Relaxed structures from a DFT study of Ga on C's site in SiC (P63mc)

They can include metastable forms and reference structures, such as a clean host or a free molecule. Learned potentials proposed many of the starting structures, and made any amorphous part.

A periodic cell (C47GaSi48, charge -1), relaxed in r2SCAN:
96
Lattice="0 0 10.0772 9.2335 5.3309 0 0 10.6619 0" pbc="T T T"
Si 4.63 2.675 0.006
Si 0.001 5.32 0.002
Si 3.093 5.336 0.006
Si 6.167 5.336 0.002
Si 1.538 7.98 0.006
Si 4.606 8.006 0.005
Si 3.069 10.667 0.002
Si 6.142 10.668 0.005
Si 7.698 13.312 0.005
C 1.583 2.69 1.806
C 7.65 8.021 1.803
C 0 10.609 1.803
C 4.627 2.671 1.887
C 0 5.32 1.892
C 3.089 5.336 1.887
C 6.165 5.335 1.893
C 1.54 7.983 1.887
C 4.606 8.002 1.887
C 3.069 10.666 1.892
C 6.145 10.668 1.887
C 7.695 13.314 1.887
Si 9.231 7.106 2.263
Si 3.078 1.789 2.516
Si 1.55 4.435 2.516
Si 4.625 4.446 2.522
Si -0.001 7.096 2.522
Si 3.078 7.106 2.525
Si 6.153 7.121 2.515
Si 1.528 9.763 2.516
Si 4.607 9.778 2.522
Si 7.681 9.767 2.516
Si 6.155 12.438 2.525
Si 7.705 15.095 2.515
Ga 0.001 1.777 4.413
C 4.63 4.449 4.413
C 1.592 4.513 4.41
C 0.001 7.092 4.413
C 3.079 7.106 4.411
C 6.069 7.12 4.41
C 1.576 9.687 4.411
C 4.604 9.781 4.413
C 7.638 9.846 4.41
C 3.167 12.448 4.41
C 6.156 12.44 4.411
C 7.662 15.023 4.41
Si 0 5.315 5.028
Si 6.171 5.339 5.028
Si 3.11 5.361 5.035
Si 1.551 7.95 5.035
Si 4.576 8.01 5.035
Si 3.066 10.668 5.029
Si 6.123 10.693 5.035
Si 4.66 13.339 5.035
Si 7.686 13.285 5.035
Si 1.742 2.781 5.126
Si 7.495 8.115 5.125
Si 0.005 10.428 5.125
C 4.634 2.675 6.926
C 0.001 5.324 6.919
C 3.095 5.34 6.926
C 6.162 5.334 6.919
C 1.541 7.976 6.927
C 4.602 8.005 6.927
C 3.073 10.665 6.919
C 6.14 10.672 6.927
C 7.696 13.309 6.927
C 1.592 2.695 7.002
C 7.644 8.026 7.001
C 0.002 10.601 7.001
Si 1.541 0.889 7.551
Si 0.002 3.553 7.551
Si 3.117 3.575 7.584
Si 1.547 6.206 7.557
Si 4.627 6.231 7.557
Si 7.697 6.22 7.55
Si 0.003 8.841 7.584
Si 3.066 8.886 7.557
Si 6.12 8.907 7.584
Si 7.691 11.537 7.557
Si 4.61 11.562 7.557
Si 6.172 14.217 7.557
C 0.002 3.556 9.44
C 7.695 6.219 9.44
C 1.543 11.55 9.44
C 3.12 3.577 9.453
C 1.546 6.206 9.454
C 4.628 6.23 9.454
C 0.003 8.839 9.452
C 3.067 8.887 9.454
C 6.118 8.909 9.452
C 7.692 11.538 9.454
C 4.61 11.562 9.454
C 6.172 14.218 9.454
Si 1.568 2.681 10.032
Si 7.668 8.012 10.031
Si 0.001 10.629 10.031

A periodic cell (C47GaSi48, charge +1), relaxed in r2SCAN:
96
Lattice="0 0 10.0772 9.2335 5.3309 0 0 10.6619 0" pbc="T T T"
Si 0.005 5.325 -0.001
Si 3.096 5.341 0.006
Si 6.16 5.332 0.003
Si 1.542 7.986 0.004
Si 4.608 8.004 0.003
Si 6.15 10.668 0.004
Si 4.635 13.335 0.006
Si 7.698 13.313 0.002
C 1.595 2.697 1.792
C 7.651 8.013 1.799
C 9.227 15.939 1.795
C 0.004 5.321 1.892
C 3.091 5.343 1.889
C 6.162 5.333 1.894
C 1.537 7.994 1.892
C 4.612 8.003 1.886
C 3.072 10.668 1.891
C 6.155 10.657 1.892
C 4.635 13.331 1.889
C 7.698 13.315 1.886
Si 0.011 1.776 2.188
Si 3.087 1.792 2.502
Si 1.558 4.444 2.503
Si 4.622 4.444 2.516
Si -0.001 7.098 2.514
Si 3.077 7.117 2.512
Si 6.15 7.113 2.499
Si 1.522 9.782 2.491
Si 4.608 9.776 2.514
Si 7.695 9.752 2.493
Si 6.162 12.43 2.512
Si 7.697 15.092 2.498
Ga 0.065 1.808 4.35
C 4.616 4.443 4.41
C 1.596 4.523 4.405
C 3.064 7.147 4.405
C 6.072 7.093 4.407
C 7.713 9.72 4.408
C 1.501 9.816 4.406
C 4.599 9.776 4.411
C 6.173 12.401 4.405
C 9.226 12.423 4.411
C 3.164 12.451 4.406
C 7.633 15.027 4.405
Si 0.023 5.313 5.043
Si 6.131 5.314 5.044
Si 3.104 5.378 5.04
Si 1.516 7.98 5.047
Si 4.561 8.018 5.046
Si 3.069 10.691 5.042
Si 6.128 10.652 5.048
Si 4.664 13.327 5.04
Si 7.68 13.264 5.045
Si 1.787 2.821 5.158
Si 7.414 8.045 5.196
Si 9.125 15.725 5.187
C 0.005 5.326 6.921
C 3.094 5.348 6.925
C 6.154 5.328 6.924
C 1.537 7.993 6.924
C 4.606 8.006 6.928
C 3.076 10.668 6.921
C 6.152 10.66 6.925
C 4.639 13.331 6.924
C 7.696 13.31 6.927
C 1.602 2.703 7.01
C 7.662 8.003 7.004
C 9.223 15.959 6.999
Si 1.555 0.898 7.559
Si 0.018 3.563 7.563
Si 3.131 3.584 7.591
Si 1.549 6.213 7.562
Si 4.622 6.231 7.566
Si 7.674 6.205 7.582
Si -0.001 8.834 7.592
Si 3.068 8.892 7.563
Si 6.114 8.908 7.595
Si 7.697 11.537 7.564
Si 4.616 11.56 7.562
Si 6.168 14.212 7.566
C 0.005 3.557 9.441
C 7.691 6.215 9.448
C 0.004 8.847 9.448
C 1.544 11.551 9.438
C 3.129 3.582 9.452
C 1.548 6.213 9.455
C 4.629 6.232 9.456
C 3.071 8.889 9.454
C 6.128 8.904 9.451
C 7.696 11.54 9.454
C 4.617 11.559 9.455
C 6.173 14.218 9.456
Si 1.58 2.688 10.019
Si 7.672 8.01 10.022
Si 0.001 10.631 10.019
Si 3.075 10.667 10.075

A periodic cell (C47GaSi48, charge +1, atomic moments summing to 1.3 μB), relaxed in r2SCAN:
96
Lattice="0 0 10.0772 9.2335 5.3309 0 0 10.6619 0" pbc="T T T"
Si 0.001 5.326 0
Si 3.091 5.338 0.003
Si 6.161 5.333 0.001
Si 1.541 7.982 0.004
Si 4.606 8.003 0.004
Si 3.075 10.664 0
Si 6.145 10.669 0.004
Si 4.63 13.333 0.003
Si 7.695 13.313 0.005
C 1.591 2.695 1.795
C 7.649 8.023 1.798
C 0.002 10.608 1.799
C 4.627 2.67 1.888
C 0.001 5.323 1.893
C 3.088 5.336 1.888
C 6.164 5.335 1.894
C 1.54 7.987 1.889
C 4.61 8.001 1.889
C 3.072 10.665 1.892
C 6.148 10.666 1.889
C 7.696 13.318 1.889
Si 0.004 1.779 2.186
Si 3.08 1.787 2.497
Si 1.549 4.438 2.497
Si 4.624 4.446 2.515
Si 0 7.099 2.516
Si 3.078 7.108 2.513
Si 6.155 7.118 2.5
Si 1.531 9.766 2.499
Si 4.61 9.777 2.515
Si 7.685 9.769 2.499
Si 6.156 12.438 2.513
Si 7.704 15.097 2.5
Ga 9.228 7.104 4.349
C 4.626 4.447 4.411
C 1.564 4.48 4.406
C 0 7.097 4.412
C 3.078 7.11 4.406
C 6.11 7.112 4.409
C 1.561 9.73 4.408
C 4.608 9.778 4.412
C 7.668 9.812 4.408
C 3.124 12.44 4.406
C 6.158 12.436 4.406
C 7.677 15.062 4.41
Si 0 5.329 5.043
Si 6.158 5.331 5.043
Si 3.109 5.357 5.041
Si 1.545 7.954 5.044
Si 4.577 8.011 5.042
Si 3.077 10.661 5.043
Si 6.122 10.688 5.043
Si 4.656 13.34 5.042
Si 7.688 13.285 5.042
Si 1.79 2.809 5.176
Si 7.448 8.14 5.181
Si 0.002 10.376 5.181
C 0.001 5.329 6.922
C 3.089 5.338 6.924
C 6.157 5.331 6.923
C 1.54 7.982 6.926
C 4.605 8.002 6.926
C 3.077 10.662 6.923
C 6.145 10.669 6.926
C 4.63 13.332 6.924
C 7.694 13.313 6.926
C 1.577 2.686 6.997
C 7.654 8.019 7.004
C 0 10.614 7.004
Si 0 3.569 7.567
Si 3.126 3.58 7.589
Si 1.546 6.21 7.564
Si 4.623 6.228 7.564
Si 7.683 6.211 7.568
Si 0.001 8.83 7.594
Si 3.068 8.884 7.564
Si 6.11 8.911 7.593
Si 1.553 11.541 7.567
Si 7.69 11.541 7.564
Si 4.613 11.559 7.564
Si 6.168 14.215 7.564
C 0.003 3.558 9.442
C 3.117 3.576 9.448
C 7.694 6.218 9.443
C 1.544 11.549 9.442
C 1.546 6.21 9.455
C 4.626 6.229 9.455
C 0.002 8.842 9.451
C 3.069 8.886 9.456
C 6.121 8.907 9.451
C 7.692 11.54 9.455
C 4.612 11.559 9.455
C 6.169 14.217 9.455
Si 1.571 2.683 10.019
Si 7.666 8.014 10.02
Si 0.002 10.627 10.021

A periodic cell (C47GaSi48, charge +3, atomic moments summing to 1.2 μB), relaxed in r2SCAN:
96
Lattice="0 0 10.0772 9.2335 5.3309 0 0 10.6619 0" pbc="T T T"
Si 3.09 5.342 0.003
Si 6.154 5.329 0
Si 1.547 7.985 0.003
Si 4.607 7.997 0.002
Si 6.151 10.672 0.002
Si 4.633 13.33 0.003
Si 7.691 13.316 0.003
C 1.579 2.689 1.83
C 7.66 8.013 1.831
C 9.231 15.952 1.833
C 0.003 5.327 1.893
C 3.088 5.337 1.887
C 6.16 5.332 1.894
C 1.539 7.992 1.889
C 4.613 8.001 1.886
C 3.076 10.665 1.893
C 6.153 10.661 1.888
C 4.628 13.331 1.887
C 7.697 13.319 1.887
Si 0.003 1.779 2.128
Si 4.619 4.443 2.512
Si 1.552 4.458 2.496
Si 0 7.105 2.512
Si 3.079 7.112 2.505
Si 6.141 7.107 2.494
Si 1.542 9.766 2.49
Si 4.614 9.774 2.511
Si 7.691 9.778 2.488
Si 3.096 12.442 2.495
Si 6.158 12.435 2.506
Si 7.686 15.088 2.496
Ga 0.039 1.785 4.364
C 4.62 4.445 4.41
C 1.568 4.495 4.402
C 3.074 7.128 4.401
C 6.11 7.099 4.404
C 1.536 9.783 4.402
C 4.607 9.774 4.411
C 7.704 9.765 4.401
C 3.127 12.438 4.402
C 6.163 12.419 4.4
C 9.229 12.43 4.412
C 7.658 15.056 4.405
Si 3.111 5.369 5.045
Si 4.56 8.018 5.049
Si 4.661 13.337 5.045
Si 7.681 13.266 5.048
Si 0.011 5.334 5.054
Si 6.139 5.318 5.054
Si 1.534 7.955 5.052
Si 3.082 10.669 5.053
Si 6.113 10.68 5.052
Si 1.833 2.844 5.171
Si 7.371 8.143 5.191
Si 9.19 15.645 5.189
C 0.003 5.332 6.925
C 3.088 5.339 6.924
C 6.153 5.328 6.926
C 1.54 7.991 6.926
C 4.611 8.001 6.926
C 3.081 10.662 6.925
C 6.153 10.664 6.926
C 4.629 13.33 6.924
C 7.695 13.317 6.926
C 1.57 2.683 6.982
C 7.681 8 6.977
C 9.231 15.971 6.981
Si 0.01 3.578 7.566
Si 3.129 3.583 7.592
Si 1.548 6.213 7.568
Si 4.62 6.226 7.569
Si 7.67 6.202 7.573
Si 0.001 8.827 7.596
Si 3.072 8.886 7.569
Si 6.108 8.913 7.594
Si 1.563 11.544 7.565
Si 7.695 11.543 7.569
Si 4.616 11.559 7.568
Si 6.165 14.212 7.569
C 0.002 3.557 9.444
C 7.694 6.218 9.447
C 1.543 11.549 9.444
C 3.11 3.572 9.456
C 1.545 6.214 9.455
C 4.625 6.226 9.455
C 0.003 8.855 9.456
C 3.074 8.887 9.455
C 6.134 8.899 9.454
C 7.695 11.544 9.455
C 4.616 11.556 9.455
C 6.167 14.217 9.455
Si 1.569 2.682 10.013
Si 7.671 8.009 10.015
Si 0.001 10.632 10.015
Si 0.003 5.333 10.076
Si 3.082 10.661 10.075

A periodic cell (C47GaSi48, charge +2, atomic moments summing to 0.6 μB), relaxed in r2SCAN:
96
Lattice="0 0 10.0772 9.2335 5.3309 0 0 10.6619 0" pbc="T T T"
Si 6.16 5.326 0.001
Si 1.546 7.981 0.004
Si 4.609 7.997 0.002
Si 6.152 10.666 0.003
Si 7.697 13.31 0.003
C 1.614 2.703 1.774
C 7.665 8.012 1.808
C 0.004 10.618 1.81
C 0.007 5.321 1.889
C 3.096 5.339 1.88
C 6.167 5.33 1.893
C 1.543 7.991 1.891
C 4.619 7.999 1.886
C 3.078 10.663 1.888
C 6.159 10.657 1.89
C 4.638 13.329 1.88
C 7.703 13.317 1.887
Si 0.045 1.798 2.154
Si 1.562 4.446 2.481
Si 4.627 4.442 2.507
Si 0.004 7.098 2.511
Si 3.083 7.112 2.504
Si 6.158 7.109 2.494
Si 1.533 9.774 2.491
Si 4.615 9.772 2.509
Si 7.698 9.758 2.49
Si 3.096 12.447 2.48
Si 6.166 12.431 2.504
Si 7.702 15.094 2.497
Ga 0.017 1.77 4.332
C 4.619 4.438 4.404
C 1.573 4.49 4.393
C 3.067 7.128 4.399
C 6.099 7.09 4.405
C 7.708 9.735 4.406
C 1.518 9.793 4.406
C 4.602 9.769 4.408
C 3.133 12.435 4.392
C 6.167 12.406 4.399
C 9.227 12.42 4.409
C 7.652 15.044 4.407
Si 0.011 5.319 5.046
Si 6.137 5.311 5.048
Si 3.108 5.365 5.037
Si 1.522 7.963 5.05
Si 4.564 8.011 5.047
Si 3.075 10.669 5.045
Si 6.12 10.658 5.049
Si 4.663 13.328 5.037
Si 7.683 13.264 5.046
Si 1.825 2.831 5.151
Si 7.395 8.091 5.216
Si 9.164 15.681 5.217
C 0.003 5.323 6.919
C 3.088 5.338 6.915
C 6.153 5.322 6.923
C 1.537 7.985 6.925
C 4.606 7.997 6.926
C 3.078 10.658 6.919
C 6.151 10.655 6.925
C 4.633 13.322 6.915
C 7.694 13.306 6.926
C 1.569 2.677 6.968
C 7.66 8 7.009
C 9.225 15.945 7.013
Si 0.005 3.566 7.562
Si 3.131 3.578 7.574
Si 1.546 6.207 7.562
Si 4.621 6.222 7.564
Si 7.671 6.197 7.585
Si 3.069 8.882 7.565
Si 6.106 8.905 7.601
Si 1.556 11.537 7.561
Si 7.693 11.534 7.565
Si 4.615 11.552 7.562
Si 6.167 14.206 7.565
Si 9.232 14.151 7.604
C 0.008 3.553 9.435
C 3.123 3.573 9.431
C 7.693 6.212 9.45
C 1.548 11.548 9.435
C 1.548 6.21 9.452
C 4.629 6.225 9.452
C 0.005 8.844 9.458
C 3.074 8.883 9.453
C 6.13 8.899 9.456
C 7.697 11.537 9.454
C 4.619 11.553 9.451
C 6.173 14.213 9.452
Si 1.584 2.685 10.001
Si 7.675 8.005 10.018
Si 0.004 10.63 10.019
Si 0.006 5.324 10.072
Si 3.095 5.337 10.072
Si 3.08 10.66 10.071
Si 4.636 13.329 10.071

A periodic cell (C47GaSi48, charge +2, atomic moments summing to 1.9 μB), relaxed in r2SCAN:
96
Lattice="0 0 10.0772 9.2335 5.3309 0 0 10.6619 0" pbc="T T T"
Si 3.087 5.341 0.003
Si 6.156 5.33 -0.001
Si 1.544 7.984 0.002
Si 4.605 7.999 0.003
Si 6.148 10.671 0.002
Si 4.631 13.329 0.003
Si 7.692 13.315 0.003
C 1.575 2.685 1.835
C 7.659 8.016 1.833
C 0 10.619 1.833
C 4.624 2.669 1.887
C 0.001 5.326 1.892
C 3.086 5.334 1.887
C 6.16 5.333 1.893
C 1.539 7.988 1.886
C 4.611 8.001 1.886
C 3.074 10.664 1.892
C 6.149 10.665 1.885
C 7.696 13.319 1.887
Si 9.232 7.106 2.15
Si 4.62 4.443 2.515
Si 1.548 4.454 2.502
Si 0 7.103 2.515
Si 3.078 7.108 2.511
Si 6.14 7.109 2.502
Si 1.545 9.758 2.501
Si 4.613 9.774 2.515
Si 7.684 9.785 2.501
Si 3.093 12.439 2.501
Si 6.156 12.438 2.51
Si 7.689 15.089 2.502
Ga -0.001 1.776 4.403
C 4.626 4.447 4.411
C 1.567 4.491 4.405
C 0 7.098 4.411
C 3.078 7.109 4.404
C 6.099 7.11 4.407
C 1.571 9.721 4.405
C 4.609 9.777 4.411
C 7.665 9.826 4.405
C 3.135 12.438 4.405
C 6.157 12.437 4.404
C 7.669 15.054 4.407
Si 0 5.335 5.047
Si 6.154 5.329 5.048
Si 3.116 5.363 5.045
Si 1.548 7.945 5.046
Si 4.569 8.013 5.044
Si 3.083 10.659 5.047
Si 6.116 10.695 5.046
Si 4.664 13.343 5.045
Si 7.686 13.277 5.044
Si 1.83 2.832 5.161
Si 7.407 8.165 5.158
Si 0.004 10.327 5.158
C 0.001 5.331 6.924
C 3.089 5.338 6.927
C 6.157 5.33 6.924
C 1.541 7.984 6.927
C 4.607 8.001 6.927
C 3.079 10.661 6.924
C 6.147 10.668 6.927
C 4.629 13.332 6.927
C 7.694 13.315 6.927
C 1.568 2.681 6.98
C 7.668 8.013 6.979
C 0.002 10.629 6.979
Si 0.002 3.573 7.561
Si 3.126 3.58 7.589
Si 1.546 6.212 7.566
Si 4.623 6.228 7.566
Si 7.68 6.21 7.56
Si 0.002 8.832 7.588
Si 3.071 8.884 7.565
Si 6.112 8.911 7.588
Si 1.558 11.54 7.561
Si 7.691 11.542 7.565
Si 4.614 11.558 7.566
Si 6.167 14.215 7.566
C 0.002 3.557 9.444
C 7.694 6.218 9.443
C 1.543 11.549 9.444
C 3.106 3.569 9.457
C 1.544 6.212 9.455
C 4.624 6.226 9.455
C 0.002 8.854 9.455
C 3.072 8.886 9.455
C 6.131 8.9 9.455
C 7.694 11.543 9.455
C 4.614 11.557 9.455
C 6.166 14.217 9.455
Si 1.563 2.679 10.02
Si 7.672 8.01 10.019
Si 0.001 10.634 10.019
Si 0.001 5.332 10.076
Si 3.08 10.661 10.076

A periodic cell (C47GaSi48, charge +5), relaxed in r2SCAN:
96
Lattice="0 0 10.0772 9.2335 5.3309 0 0 10.6619 0" pbc="T T T"
C 1.548 2.669 1.893
C 4.617 2.667 1.868
C 3.077 5.328 1.868
C 6.152 5.324 1.883
C 1.537 7.992 1.869
C 4.616 7.997 1.868
C 7.682 7.998 1.897
C 0 10.644 1.897
C 3.083 10.658 1.882
C 6.154 10.659 1.867
C 9.231 10.662 1.883
C 7.696 13.322 1.87
Si 9.232 7.103 2.218
Si 4.608 4.438 2.494
Si 1.541 4.466 2.479
Si -0.001 7.11 2.495
Si 3.078 7.106 2.479
Si 6.126 7.094 2.479
Si 1.562 9.752 2.479
Si 4.622 9.768 2.495
Si 7.687 9.796 2.48
Si 3.102 12.428 2.478
Si 6.154 12.436 2.479
Si 7.672 15.082 2.481
C 4.618 4.442 4.398
C 1.545 4.492 4.38
C 3.076 7.11 4.379
C 6.105 7.087 4.382
C 1.583 9.737 4.381
C 4.614 9.771 4.399
C 7.684 9.823 4.382
C 3.125 12.419 4.379
C 6.156 12.433 4.378
C 9.232 12.434 4.399
C 7.655 15.063 4.383
Si 6.141 5.318 5.044
Si 3.12 5.374 5.027
Si 1.553 7.932 5.033
Si 4.553 8.01 5.027
Si 3.095 10.652 5.043
Si 6.108 10.706 5.032
Si 9.231 10.679 5.043
Si 4.677 13.341 5.029
Si 7.677 13.26 5.03
Si 1.946 2.9 5.079
Si 7.298 8.222 5.073
Si 0.001 10.198 5.072
Ga 0.004 1.777 5.638
C 0.001 0.025 6.906
C 1.514 2.652 6.903
C 3.076 5.334 6.906
C 6.141 5.32 6.916
C 1.543 7.994 6.91
C 4.613 7.987 6.906
C 7.718 7.981 6.906
C 3.093 10.649 6.915
C 6.157 10.662 6.909
C 9.232 10.678 6.915
C 4.62 13.321 6.908
C 7.689 13.324 6.909
Si -0.001 3.639 7.608
Si 3.147 3.592 7.573
Si 1.544 6.221 7.563
Si 4.612 6.219 7.563
Si 7.621 6.175 7.607
Si 0 8.812 7.571
Si 3.081 8.874 7.562
Si 6.093 8.916 7.571
Si 1.615 11.506 7.605
Si 4.623 11.55 7.562
Si 7.688 11.552 7.563
Si 6.155 14.207 7.563
C 3.077 3.552 9.44
C 1.537 6.219 9.441
C 4.617 6.216 9.441
C 0.001 8.883 9.44
C 3.08 8.884 9.441
C 6.157 8.882 9.44
C 4.618 11.548 9.44
C 7.697 11.549 9.441
C 6.156 14.214 9.442
C -0.001 3.556 9.459
C 7.692 6.213 9.457
C 1.545 11.545 9.456
Si 1.547 2.668 10.04
Si 7.683 7.997 10.042
Si 0.001 10.648 10.043
Si 3.075 5.341 10.063
Si 6.136 5.318 10.075
Si 0 5.35 10.075
Si 1.55 7.989 10.065
Si 4.608 7.987 10.064
Si 3.098 10.648 10.074
Si 6.157 10.67 10.063
Si 4.627 13.318 10.063
Si 7.685 13.32 10.065

A periodic cell (C47GaSi48, charge +4, atomic moments summing to 0.6 μB), relaxed in r2SCAN:
96
Lattice="0 0 10.0772 9.2335 5.3309 0 0 10.6619 0" pbc="T T T"
Si 1.552 7.984 0.001
Si 4.609 7.997 0
Si 6.155 10.674 -0.001
Si 7.694 13.315 0.002
C 1.591 2.693 1.815
C 7.667 8.018 1.827
C 0.007 10.624 1.83
C 0.007 5.329 1.89
C 3.092 5.336 1.885
C 6.166 5.334 1.892
C 1.544 7.992 1.886
C 4.62 8.001 1.886
C 3.082 10.664 1.889
C 6.157 10.663 1.885
C 4.631 13.332 1.885
C 7.702 13.322 1.887
Si 0.016 1.787 2.085
Si 4.626 4.445 2.505
Si 1.553 4.455 2.477
Si 0.005 7.106 2.507
Si 3.084 7.112 2.497
Si 6.149 7.109 2.485
Si 1.551 9.763 2.483
Si 4.62 9.775 2.506
Si 7.694 9.784 2.483
Si 3.098 12.44 2.476
Si 6.163 12.437 2.497
Si 7.695 15.093 2.486
Ga 0.004 1.762 4.316
C 4.629 4.447 4.406
C 1.54 4.453 4.392
C 0.002 7.1 4.408
C 3.08 7.115 4.395
C 6.148 7.104 4.4
C 1.555 9.77 4.397
C 4.614 9.775 4.407
C 7.701 9.784 4.397
C 3.087 12.428 4.391
C 6.162 12.431 4.394
C 7.689 15.094 4.401
Si 3.124 5.363 5.047
Si 4.57 8.018 5.048
Si 4.668 13.348 5.048
Si 7.692 13.272 5.048
Si 0.002 5.341 5.057
Si 6.152 5.326 5.058
Si 1.544 7.942 5.053
Si 3.09 10.655 5.057
Si 6.112 10.69 5.052
Si 1.901 2.873 5.211
Si 7.369 8.186 5.209
Si 0.002 10.276 5.215
C 0.005 5.335 6.923
C 3.088 5.336 6.919
C 6.157 5.328 6.924
C 1.545 7.99 6.924
C 4.614 7.999 6.922
C 3.086 10.66 6.923
C 6.155 10.665 6.924
C 4.628 13.327 6.919
C 7.698 13.319 6.923
C 1.55 2.669 6.968
C 7.684 8.004 6.981
C 0.004 10.64 6.986
Si 0.001 3.586 7.569
Si 3.144 3.589 7.593
Si 1.548 6.214 7.569
Si 4.626 6.228 7.569
Si 7.672 6.203 7.573
Si 0.005 8.819 7.601
Si 3.077 8.884 7.569
Si 6.106 8.916 7.597
Si 1.57 11.53 7.57
Si 7.696 11.544 7.569
Si 4.62 11.555 7.569
Si 6.17 14.214 7.569
C 0.007 3.558 9.441
C 3.112 3.571 9.448
C 7.698 6.218 9.445
C 1.549 11.55 9.442
C 1.549 6.214 9.452
C 4.627 6.226 9.453
C 0.006 8.854 9.457
C 3.078 8.886 9.453
C 6.135 8.9 9.454
C 7.699 11.544 9.453
C 4.62 11.557 9.452
C 6.17 14.216 9.453
Si 1.573 2.683 9.999
Si 7.674 8.011 10.005
Si 0.006 10.633 10.006
Si 0.007 5.336 10.072
Si 3.091 5.345 10.076
Si 6.157 5.328 10.074
Si 3.088 10.66 10.072
Si 4.638 13.327 10.076

A periodic cell (C91GaSi92, charge -1), relaxed in r2SCAN:
184
Lattice="1.5389 7.9964 10.0772 10.7724 7.9964 0 -9.2335 10.6619 0" pbc="T T T"
Si -0.001 5.316 0.002
Si 6.154 5.336 0.007
Si -4.618 7.995 0
Si -1.544 7.981 0.01
Si 1.54 7.982 0.011
Si -6.161 10.665 -0.001
Si -3.081 10.656 0.001
Si -0.003 10.65 0.001
Si -4.622 13.327 0.003
Si 4.623 13.322 0.004
Si 3.081 15.992 0.001
C 1.581 2.687 1.801
C 9.188 10.683 1.799
C 1.538 18.604 1.799
C -0.001 5.319 1.892
C 3.088 5.331 1.883
C -4.624 7.995 1.887
C -1.545 7.984 1.894
C 1.542 7.986 1.895
C 4.623 7.997 1.885
C 7.701 7.995 1.889
C -6.164 10.664 1.891
C -3.083 10.655 1.888
C -0.006 10.653 1.888
C 3.071 10.656 1.885
C 6.148 10.661 1.876
C -4.611 13.327 1.887
C -1.538 13.319 1.884
C 1.539 13.318 1.885
C 4.617 13.317 1.888
C 7.684 13.326 1.88
C -3.072 15.995 1.892
C 0.001 15.978 1.88
C 3.077 15.983 1.886
Si 10.77 9.769 2.265
Si -1.552 4.433 2.514
Si 1.55 4.434 2.514
Si -3.089 7.104 2.52
Si -0.002 7.096 2.522
Si 3.088 7.106 2.519
Si 6.163 7.109 2.522
Si -4.627 9.773 2.519
Si -1.545 9.764 2.518
Si 1.533 9.766 2.517
Si 4.612 9.774 2.514
Si 7.693 9.78 2.512
Si -6.157 12.448 2.517
Si -3.075 12.433 2.517
Si 0 12.431 2.515
Si 3.076 12.432 2.516
Si 6.153 12.432 2.518
Si -4.61 15.104 2.52
Si -1.537 15.094 2.517
Si 1.539 15.095 2.516
Si 4.614 15.094 2.518
Si 0.01 17.756 2.512
Si 3.066 17.76 2.515
C 1.592 4.517 4.41
C -0.003 7.105 4.412
C 3.098 7.133 4.411
C -4.628 9.775 4.411
C -1.546 9.764 4.409
C 1.525 9.768 4.408
C 4.586 9.778 4.406
C 7.604 9.775 4.408
C -6.066 12.446 4.411
C -3.051 12.423 4.409
C 0.006 12.426 4.408
C 3.074 12.429 4.409
C 6.147 12.435 4.411
C 9.177 12.512 4.409
C -4.6 15.108 4.413
C -1.549 15.068 4.41
C 1.539 15.081 4.411
C 4.627 15.073 4.411
C 7.671 15.128 4.412
C -0.039 17.678 4.41
C 3.114 17.683 4.412
C -3.072 17.768 4.413
Ga 1.537 20.432 4.416
Si -0.003 5.32 5.027
Si -1.546 7.99 5.032
Si 1.539 7.992 5.029
Si 4.628 8.008 5.032
Si -3.084 10.652 5.032
Si -0.01 10.653 5.03
Si 3.06 10.655 5.03
Si 6.111 10.661 5.035
Si -4.568 13.327 5.037
Si -1.532 13.306 5.033
Si 1.539 13.312 5.034
Si 4.615 13.313 5.034
Si 7.663 13.363 5.038
Si -0.017 15.942 5.039
Si 3.094 15.945 5.039
Si -6.124 16.029 5.035
Si -3.067 15.991 5.036
Si 6.141 16.001 5.036
Si -1.529 18.658 5.032
Si 4.604 18.662 5.032
Si 9.031 10.775 5.127
Si 1.536 18.422 5.13
Si 3.278 21.438 5.128
C 1.539 7.988 6.915
C -3.088 10.652 6.917
C -0.008 10.655 6.915
C 3.072 10.658 6.916
C 6.147 10.661 6.926
C -4.601 13.329 6.931
C -1.536 13.32 6.919
C 1.539 13.32 6.922
C 4.614 13.323 6.921
C 7.68 13.333 6.932
C 10.768 13.318 6.916
C -6.137 15.997 6.925
C -3.071 15.991 6.927
C 0 15.971 6.934
C 3.077 15.973 6.934
C 6.145 15.995 6.926
C 9.227 15.984 6.919
C -4.607 18.659 6.92
C -1.533 18.654 6.924
C 4.609 18.658 6.924
C 1.537 18.597 7.009
C -0.048 21.347 7.008
C 3.126 21.348 7.007
Si -0.005 8.875 7.539
Si 3.081 8.879 7.539
Si -1.553 11.545 7.537
Si 1.532 11.545 7.542
Si 4.616 11.549 7.544
Si -7.691 16.864 7.536
Si 7.668 11.563 7.598
Si -3.068 14.213 7.558
Si -0.001 14.201 7.56
Si 3.078 14.203 7.562
Si 6.148 14.22 7.559
Si 9.229 14.208 7.553
Si 1.538 16.844 7.6
Si -4.607 16.886 7.558
Si -1.532 16.876 7.558
Si 4.607 16.88 7.558
Si 7.69 16.875 7.552
Si -3.072 19.548 7.555
Si -0.001 19.543 7.564
Si 3.074 19.544 7.564
Si 6.15 19.546 7.551
Si 1.538 22.208 7.561
Si 4.646 22.224 7.595
C 3.08 8.879 9.426
C 1.535 11.547 9.428
C -1.561 11.555 9.416
C 4.63 11.558 9.424
C 9.234 14.212 9.45
C 7.694 16.877 9.448
C 10.768 16.874 9.425
C 6.15 19.543 9.447
C 3.08 24.851 9.417
C -3.076 14.216 9.451
C -0.001 14.203 9.455
C 3.076 14.205 9.457
C 6.154 14.219 9.453
C -4.613 16.884 9.453
C -1.537 16.875 9.454
C 1.537 16.852 9.485
C 4.612 16.877 9.454
C -3.078 19.545 9.453
C -0.004 19.539 9.462
C 3.076 19.54 9.461
C -1.554 22.221 9.481
C 1.539 22.206 9.458
C 4.637 22.216 9.478
Si 1.538 7.966 10.025
Si -0.024 10.668 10.025
Si 3.095 10.669 10.028
Si -1.544 13.321 10.071
Si 4.62 13.324 10.074
Si 6.155 15.993 10.075
Si 9.238 15.99 10.074
Si 4.612 18.655 10.076
Si 7.689 18.656 10.067
Si -0.003 21.321 10.075
Si 3.082 21.321 10.075
Si 1.541 23.981 10.069
